Relaxed structures: amorphous Zr64Si20Hf16 oxynitride with 15% N

A learned potential made each cell by melting and quenching, and DFT then relaxed it at 0 K.

A cell of the glass, with its volume free (Hf6N10O57Si7Zr23), relaxed in r2SCAN+rVV10:
103
Lattice="11.0092 0 0 0 11.0092 0 0 0 11.0092" pbc="T T T"
O 7.56 2.158 0.08
Zr 8.611 9.111 0.118
O 2.077 9.987 0.11
O 3.235 7.12 0.17
O 3.775 1.024 0.46
Zr 1.419 8.179 0.557
Si 7.267 0.72 0.862
O 5.502 3.44 0.891
O 9.189 4.43 1.21
O 5.939 8.043 1.259
N 8.747 11.007 1.312
O 0.646 6.21 1.379
Zr 9.587 6.268 1.585
Zr 3.838 2.575 1.671
O 1.698 2.757 1.834
Zr 7.274 4.09 1.751
O 8.79 8.217 1.942
O 6.254 0.994 2.062
O 7.416 6.063 2.39
O 1.379 8.717 2.439
O 3.373 4.591 2.572
Si 6.252 7.236 2.641
Si 9.496 0.531 2.718
Zr 1.35 4.791 2.708
N 10.364 1.902 2.932
Si 1.037 1.867 3.11
O 4.898 6.487 3.142
O 10.349 10.19 3.221
O 5.821 4.008 3.389
N 1.688 0.349 3.5
O 8.051 3.062 3.454
O 10.394 5.217 3.453
Si 0.952 9.824 3.516
N 4.103 2.031 3.564
Si 4.569 4.994 3.631
Zr 8.46 9.198 3.843
O 8.289 0.393 3.914
Zr 6.139 1.862 3.942
N 6.655 8.169 4.016
N 1.11 3.132 4.293
Hf 9.817 3.45 4.315
O 1.703 5.772 4.48
O 9.474 7.579 4.535
O 3.431 9.58 4.825
Zr 3.327 0.651 4.899
O 0.857 8.922 4.885
N 5.43 0.268 5.143
O 4.06 4.909 5.178
Zr 10.991 6.412 5.357
Zr 5.278 9.154 5.505
O 9.087 5.292 5.707
Zr 7.855 7.011 5.743
Zr 2.26 3.976 5.791
O 6.554 5.425 5.75
N 8.029 9.468 5.89
Zr 8.653 0.59 6.02
O 6.781 2.368 5.964
O 9.412 2.714 6.197
O 10.459 0.12 6.45
O 3.72 7.698 6.419
Hf 2.083 8.892 6.434
O 3.738 2.239 6.527
O 0.499 4.761 6.559
O 2.246 10.934 6.595
Zr 7.692 4.023 6.871
O 6.239 7.703 6.866
Zr 4.887 6.021 6.969
O 0.575 7.447 6.97
Hf 5.612 1.053 7.137
O 1.351 2.472 7.312
O 5.405 10.04 7.43
O 3.178 4.82 7.625
N 7.562 0.403 7.722
O 8.753 7.428 7.738
Zr 0.766 0.47 7.879
Zr 7.37 9.295 7.899
Hf 10.835 3.666 8.159
N 6.325 5.011 8.263
O 1.013 9.505 8.285
O 9.173 4.792 8.418
Zr 3.075 2.765 8.577
O 7.547 2.763 8.631
O 4.959 1.99 8.847
Zr 10.622 8.116 8.781
O 10.294 1.744 8.908
O 4.345 6.841 8.927
O 9.12 9.762 9.107
O 2.422 0.878 9.285
Hf 7.835 6.128 9.303
Hf 8.425 1.14 9.391
O 1.31 4.113 9.373
Zr 2.716 5.764 9.586
O 1.067 6.996 9.659
O 6.919 8.044 9.687
Zr 5.992 3.575 9.853
O 3.85 4.048 10.047
O 4.316 9.896 9.964
Zr 4.93 8.105 10.47
O 7.09 10.739 10.549
Si 3.163 10.95 10.461
O 9.195 6.947 10.599
O 7.076 5.068 10.818
O 10.649 8.905 10.871

A cell of the glass, with its volume free (Hf6N10O57Si7Zr23), relaxed in r2SCAN+rVV10:
103
Lattice="10.7558 0 0 0 10.7558 0 0 0 10.7558" pbc="T T T"
Zr 3.96 0.456 0.038
Si 10.083 1.703 0.044
Zr 7.461 0.53 0.129
O 4.392 2.389 0.366
O 2.126 3.928 0.39
O 7.193 2.628 0.475
O 5.564 10.114 0.523
O 3.617 5.882 0.557
O 9.624 0.405 0.942
O 10.019 3.077 0.876
O 5.722 4.574 1.028
Si 9.367 6.224 1.335
N 0.306 5.843 1.432
O 7.77 9.297 1.428
Si 2.125 8.84 1.506
O 2.737 10.351 1.468
O 5.628 7.748 1.587
O 8.457 4.952 1.876
O 0.566 8.989 2.003
O 7.113 0.83 2.128
Zr 5.859 2.676 2.116
Zr 0.637 3.576 2.302
Zr 4.634 6.141 2.323
O 9.321 7.47 2.366
O 1.608 1.911 2.52
Zr 9.476 9.63 2.45
O 4.699 1.106 2.584
N 2.642 7.605 2.588
Zr 5.965 9.926 2.65
O 4.285 4.026 2.966
Zr 0.627 7.061 3.273
Zr 2.895 0.744 3.493
O 6.433 5.801 3.489
O 4.196 9.697 3.547
O 7.111 2.943 3.74
O 10.017 3.227 3.814
O 9.587 0.317 3.947
O 1.557 4.655 3.865
Zr 8.128 4.692 3.932
O 6.582 8.475 4.067
O 9.932 5.815 4.326
O 10.157 8.558 4.34
O 4.086 6.388 4.456
N 1.907 10.128 4.643
O 6.718 0.132 4.712
Zr 3.154 8.478 4.748
Zr 3.607 4.224 4.819
Zr 8.283 1.578 4.966
O 3.01 2.217 5.136
O 1.53 7.147 5.225
Hf 5.926 6.738 5.267
Zr 0.202 4.204 5.504
Si 6.514 9.459 5.516
Hf 0.052 10.199 5.486
O 5.398 4.392 5.742
O 7.754 5.874 5.717
O 8.655 3.552 5.832
Zr 9.438 7.212 5.857
N 5.007 8.659 5.959
O 7.88 8.682 6.052
O 2.287 4.682 6.378
N 9.156 0.476 6.586
O 6.843 2.169 6.893
O 0.566 2.753 6.925
N 10.575 5.748 6.878
O 10.57 8.726 6.882
O 4.47 0.919 7.127
Zr 2.534 1.786 7.119
Zr 6.94 4.238 7.12
N 1.237 0.26 7.207
Hf 1.781 6.442 7.157
O 5.863 6.27 7.337
O 2.685 8.392 7.291
O 6.533 10.286 7.253
Si 6.011 1.065 7.691
Zr 4.37 9.563 7.798
Zr 8.625 9.466 7.894
Hf 10.344 1.331 8.014
O 8.697 7.409 7.973
O 8.386 4.502 8.672
O 3.554 6.001 8.709
Si 5.081 6.62 8.693
Hf 1.324 9.349 8.659
O 2.825 3.092 8.815
Hf 9.762 5.987 8.815
O 5.839 3.905 8.946
O 0.831 7.178 8.942
O 10.264 10.132 9.017
O 5.212 8.224 9.069
N 3.057 10.424 9.17
O 5.922 0.949 9.295
O 0.697 4.722 9.355
O 8.905 1.579 9.6
O 7.66 9.543 9.655
N 0.721 1.826 9.839
Si 1.472 3.308 9.77
O 6.05 6.173 9.942
Zr 4.269 4.159 10.235
Zr 7.404 4.53 10.551
N 8.607 6.512 10.609
Zr 1.726 6.197 10.711
Zr 6.812 8.026 10.739
O 2.016 8.307 10.719

A cell of the glass, with its volume free (Hf5N10O55Si7Zr23), relaxed in r2SCAN+rVV10:
100
Lattice="10.8713 0 0 0 10.8713 0 0 0 10.8713" pbc="T T T"
O 1.828 1.185 0.247
O 10.496 3.429 0.167
Zr 6.862 6.322 0.189
O 0.77 9.451 0.298
Zr 7.85 1.051 0.493
Hf 1.61 3.253 0.57
O 3.737 9.797 0.576
O 9.019 9.735 0.864
O 3.523 3.977 0.96
N 3.286 6.707 1.115
Zr 9.74 5.116 1.193
Zr 1.23 7.244 1.329
Zr 5.384 3.062 1.403
O 6.035 7.615 1.607
O 7.407 2.893 1.747
O 1.145 5.044 1.777
Zr 0.636 0.623 1.862
O 7.931 5.843 1.909
Zr 4.232 8.552 1.938
O 9.479 1.241 1.98
N 7.014 0.251 2.323
N 1.202 2.457 2.467
O 10.537 6.778 2.638
N 4.569 1.685 2.732
O 2.238 8.442 2.68
O 5.511 4.885 2.766
Hf 3.597 5.551 2.865
Zr 8.692 10.002 2.918
O 9.78 3.934 2.967
O 10.724 9.78 3.04
O 2.108 0.156 3.295
Si 5.635 0.479 3.257
Zr 8.501 2.407 3.386
Zr 6.695 6.601 3.441
O 8.152 8.141 3.364
O 4.89 9.885 3.619
O 2.944 3.9 3.753
Hf 0.802 4.31 3.838
O 4.627 7.162 3.798
Zr 2.826 1.952 3.863
O 2.095 6.042 4.245
Hf 1.448 9.416 4.283
O 9.104 0.651 4.388
Zr 9.69 7.1 4.419
O 6.2 1.142 4.729
O 8.073 5.75 4.75
O 0.992 2.652 5.149
O 0.324 8.076 5.334
O 8.941 3.01 5.389
N 10.691 5.474 5.387
O 6.615 7.803 5.431
Zr 4.695 8.576 5.474
O 2.712 8.441 5.584
Zr 10.362 1.437 5.786
O 3.791 1.839 5.822
O 0.647 10.622 5.794
O 8.978 8.818 5.973
Si 5.296 1.149 6.085
Zr 1.53 6.502 6.15
Zr 8.861 4.75 6.438
O 4.968 10.431 6.435
Si 7.66 8.143 6.656
O 4.619 7.407 7.094
O 2.076 4.798 7.228
Zr 10.818 9.25 7.281
O 8.352 6.782 7.362
O 9.814 1.114 7.629
N 5.832 1.721 7.571
O 7.328 4.246 7.651
Zr 3.198 2.527 7.813
O 0.3 7.282 7.77
N 6.969 9.165 7.826
N 10.254 4.601 8.262
Si 1.077 4.371 8.464
O 1.332 9.941 8.477
Si 4.268 7.697 8.627
Zr 5.587 10.754 8.572
N 1.328 2.666 8.683
O 4.26 3.846 8.807
O 3.644 0.905 8.908
O 4.168 9.294 8.924
Zr 6.372 3.25 8.994
O 2.891 6.96 9.026
Hf 9.626 6.6 9.086
N 9.599 9.162 9.097
Zr 10.081 2.38 9.178
Si 7.885 9.134 9.231
O 5.269 6.905 9.675
O 8.129 2.423 9.769
O 1.757 4.859 9.924
O 7.861 7.688 9.978
O 7.145 10.41 9.994
Zr 2.515 10.452 9.974
Zr 3.734 5.484 10.225
O 10.105 0.646 10.423
O 8.544 5.312 10.354
Si 10.161 9.867 10.549
O 5.858 1.798 10.707
O 5.81 4.6 10.688
O 10.66 6.703 10.835

A cell of the glass, with its volume free (Hf6N10O55Si7Zr22), relaxed in r2SCAN+rVV10:
100
Lattice="10.7741 0 0 0 10.7741 0 0 0 10.7741" pbc="T T T"
Zr 4.285 7.216 0.068
O 6.594 1.679 0.37
Zr 9.863 4.69 0.437
O 9.92 0.795 0.504
O 2.12 1.196 0.536
Si 4.992 1.805 0.512
N 7.56 9.364 0.909
Zr 1.004 7.171 1.042
N 7.738 4.819 1.123
O 4.393 8.889 1.237
O 1.005 4.99 1.318
O 2.983 6.46 1.449
O 9.806 6.506 1.43
O 5.682 6.714 1.447
Hf 3.166 10.457 1.504
O 1.552 9.13 1.644
Zr 0.598 1.939 1.686
Hf 9.231 10.336 1.925
N 4.482 1.584 2.116
O 9.968 3.367 2.224
Zr 6.106 8.503 2.432
O 0.259 0.375 2.83
O 4.269 4.325 2.8
Zr 6.581 5.225 2.77
O 2.175 2.941 2.858
Zr 2.281 5.154 2.867
O 8.076 0.628 2.966
Si 3.804 2.765 3.137
O 7.42 7.265 3.224
O 9.784 8.906 3.215
N 0.936 6.995 3.329
O 6.702 3.257 3.436
Zr 9.407 6.849 3.392
Zr 6.36 1.313 3.529
O 2.807 10.342 3.481
O 5.583 10.112 3.64
Si 9.712 3.903 3.742
Hf 1.028 9.223 3.675
N 8.509 5.043 3.927
O 4.721 7.649 3.918
O 0.35 4.49 4.445
O 4.291 2.268 4.611
O 9.307 2.671 4.721
Zr 4.072 9.373 4.867
O 6.059 5.279 4.968
O 2.856 5.527 4.95
O 2.26 8.309 5.141
Zr 7.351 3.735 5.491
Zr 1.216 6.513 5.515
O 9.907 7.203 5.45
N 6.766 1.583 5.578
O 1.267 1.651 5.609
Zr 4.623 6.427 5.613
O 0.049 9.64 5.824
Zr 10.728 2.96 6.237
O 3.548 0.079 6.294
Si 9.597 8.633 6.284
N 8.055 9.301 6.34
Zr 4.83 1.735 6.554
N 4.935 8.431 6.575
O 8.875 4.125 6.819
Zr 7.799 0.484 6.965
Zr 1.301 0.295 7.069
O 9.672 1.31 7.055
O 5.989 3.515 7.177
O 0.494 4.843 7.166
O 7.445 6.479 7.347
O 4.338 5.886 7.507
O 1.719 6.823 7.623
Zr 6.705 8.247 7.655
O 2.112 9.218 7.698
O 3.585 2.781 7.762
O 9.873 7.859 7.753
N 5.812 0.198 7.948
Hf 9.195 5.734 7.958
O 0.824 2.219 8.136
Hf 4.024 9.768 8.136
Zr 4.722 4.314 8.51
Si 1.304 5.487 8.505
O 2.756 0.585 8.722
O 0.107 10.405 8.758
Zr 0.744 8.383 8.905
O 8.046 1.141 9.031
O 7.902 9.303 9.14
O 2.497 4.601 9.156
Zr 10.002 1.35 9.307
O 5.192 8.567 9.367
Zr 2.366 2.385 9.51
O 8.336 4.67 9.462
N 0.055 5.979 9.563
O 5.683 5.54 9.949
Hf 6.61 10.772 9.96
O 7.851 7.007 10.109
O 2.284 7.857 10.185
O 4.276 2.954 10.373
O 0.209 2.936 10.488
Si 7.246 5.494 10.463
Si 8.43 8.486 10.483
O 4.6 0.287 10.658
O 10.064 8.587 10.67

A cell of the glass, with its volume free (Hf6N10O57Si7Zr23), relaxed in r2SCAN+rVV10:
103
Lattice="10.9325 0 0 0 10.9325 0 0 0 10.9325" pbc="T T T"
Si 6.56 4.294 0.281
Zr 10.369 6.692 0.289
O 10.815 0.132 0.448
Hf 5.402 7.356 0.408
O 8.652 9.622 0.427
O 4.139 1.151 0.744
O 2.328 10.214 0.669
Si 2.505 0.9 0.907
N 0.341 8.417 0.902
O 6.191 9.189 0.885
O 9.958 2.579 0.966
O 0.141 4.923 1.096
O 8.687 6.824 1.371
O 3.698 7.753 1.395
Zr 8.971 0.744 1.457
O 2.901 4.068 1.472
O 6.405 4.229 1.884
Si 10.226 3.835 1.96
Zr 5.405 2.178 2.073
Zr 7.832 8.52 2.134
O 6.258 7.035 2.245
Zr 0.713 10.023 2.345
N 7.248 1.459 2.369
O 2.126 1.106 2.458
O 8.922 4.34 2.719
O 8.641 10.194 2.914
O 10.51 0.758 2.953
O 0.322 3.411 3.139
Zr 4.449 8.869 3.066
O 4.884 0.2 3.234
Zr 7.473 5.566 3.319
Zr 2.377 3.759 3.355
N 2.491 9.524 3.52
N 4.258 2.832 3.73
O 6.487 9.226 3.687
O 8.529 7.559 4.042
Zr 7.237 0.3 4.094
O 5.8 5.086 4.221
O 2.484 5.508 4.22
N 0.028 9.052 4.256
Zr 3.26 0.757 4.395
Zr 10.758 1.887 4.593
O 1.811 2.211 4.791
Si 5.163 3.733 4.897
N 4.495 7.899 4.881
Si 1.595 9.068 4.938
Si 9.521 8.518 5.004
O 8.717 1.398 5.168
O 6.43 2.712 5.201
O 8.214 5.048 5.336
O 8.5 9.687 5.635
Hf 6.197 8.714 5.684
O 6.044 10.731 5.697
Zr 3.343 6.328 5.775
O 2.212 10.309 5.848
O 10.226 3.458 5.859
O 1.758 7.824 6.033
O 0.025 0.574 6.151
O 3.877 1.241 6.217
Hf 8.124 3.126 6.227
N 4.325 4.43 6.221
O 9.921 7.65 6.379
O 6.981 7.409 6.912
Zr 8.313 6.022 7.066
Zr 9.261 0.299 7.214
O 1.704 5.601 7.263
Hf 5.297 0.592 7.392
O 7.365 1.314 7.4
Zr 1.749 0.469 7.528
Zr 0.444 3.965 7.466
O 5.213 9.329 7.569
Hf 0.494 7.19 7.717
O 1.626 2.39 7.767
N 7.214 4.321 7.772
O 4.528 6.693 7.753
O 10.133 5.569 7.856
Zr 5.085 4.619 8.033
O 9.414 2.401 8.124
O 5.288 2.549 8.249
Si 5.075 8.017 8.514
O 3.514 0.422 8.648
O 8.613 9.809 8.624
N 10.924 0.2 8.68
O 1.285 8.73 8.959
Zr 7.371 2.427 9.221
O 10.008 7.53 9.426
O 6.006 0.538 9.498
O 3.505 4.072 9.459
O 6.423 7.994 9.492
O 0.317 3.85 9.553
Zr 3.972 2.038 9.789
O 4.052 8.151 9.791
Zr 10.364 9.587 9.936
Zr 10.754 1.882 9.974
Zr 7.14 9.942 10.015
O 8.481 1.078 10.33
O 1.578 6.355 10.393
O 7.964 4.014 10.488
O 5.74 5.53 10.537
N 1.912 2.001 10.669
Hf 1.938 4.349 10.708
O 5.755 2.879 10.825
Zr 2.242 8.267 10.812

A cell of the glass, with its volume free (Hf5N10O57Si8Zr23), relaxed in r2SCAN+rVV10:
103
Lattice="10.9729 0 0 0 10.9729 0 0 0 10.9729" pbc="T T T"
Zr 3.345 9.295 0.143
O 10.502 8.945 0.191
O 5.266 8.444 0.322
O 5.666 2.393 0.587
O 10.186 6.039 0.56
O 7.744 9.232 0.592
O 4.301 0.084 0.708
O 8.902 0.534 0.715
Zr 5.709 4.417 0.664
Zr 10.9 10.838 0.751
O 7.814 6.753 0.895
O 9.698 3.588 1.338
O 0.548 1.703 1.712
Zr 2.202 3.053 1.797
O 7.218 4.337 1.767
O 5.145 6.162 1.813
Si 8.213 10.389 1.788
Zr 6.445 7.842 1.903
O 2.59 8.828 1.933
O 4.026 4.051 2.228
Zr 5.127 1.248 2.255
Zr 8.823 5.44 2.27
O 6.948 0.348 2.378
Si 10.564 2.837 2.51
O 9.729 10.085 2.48
O 3.051 1.596 2.839
N 0.783 4.014 2.979
Si 4.295 5.476 3.045
O 7.637 9.204 2.984
O 4.434 10.386 3.313
O 10.239 6.867 3.416
O 7.558 6.735 3.478
O 9.785 2.013 3.64
N 2.978 6.308 3.677
O 5.335 8.106 3.688
Zr 3.19 8.505 3.785
O 8.705 4.455 4.02
Zr 9.303 8.618 4.15
O 5.31 1.648 4.204
Hf 0.86 5.784 4.195
O 5.209 5.253 4.422
Zr 6.284 10.233 4.376
Zr 3.486 0.792 4.715
O 2.263 10.098 4.91
O 1.393 7.697 5.056
Zr 6.573 6.933 5.191
N 10.054 10.234 5.359
N 7.551 0.428 5.458
Zr 9.399 1.369 5.463
N 7.544 8.661 5.526
Si 8.858 4.511 5.604
O 2.084 4.703 5.578
N 10.505 5.062 5.858
Zr 3.748 5.699 5.891
O 4.534 7.614 5.993
N 4.888 10.699 5.986
O 2.694 2.068 6.087
Zr 0.785 9.326 6.176
O 8.023 5.788 6.424
O 9.982 7.981 6.398
O 10.969 1.95 6.536
N 8.276 3.199 6.528
Zr 0.873 3.632 6.85
Zr 6.47 1.043 7.006
Hf 8.643 9.64 7.078
O 5.329 5.143 7.272
Zr 4.546 9.258 7.348
Hf 10.074 6.295 7.517
O 2.47 8.778 7.591
Si 2.888 1.808 7.679
O 8.564 0.611 7.849
O 2.907 6.206 7.794
O 6.562 10.05 7.777
O 4.425 1.469 8.039
O 10.923 9.922 8.017
O 1.987 0.517 8.084
Hf 7.417 4.197 8.196
N 2.372 3.251 8.353
O 0.063 4.618 8.444
Si 2.123 7.472 8.527
O 0.545 7.24 8.613
O 5.59 7.794 8.557
O 6.576 2.461 8.659
Hf 4.695 6.067 8.959
O 8.385 8.629 8.951
Si 0.77 10.92 9.021
O 8.932 5.895 9.135
O 4.476 10.097 9.343
O 8.729 3.36 9.649
Zr 8.611 1.343 9.741
O 6.304 5.159 9.815
Zr 6.514 9.28 9.773
N 10.648 0.908 9.876
O 3.029 7.567 9.876
Zr 4.925 1.166 10.039
Si 2.618 3.616 9.952
O 6.779 0.301 10.11
O 3.777 4.745 10.257
O 1.627 10.269 10.337
Zr 10.307 4.456 10.356
Zr 9.215 7.644 10.62
O 3.145 2.298 10.783
O 1.327 4.007 10.899
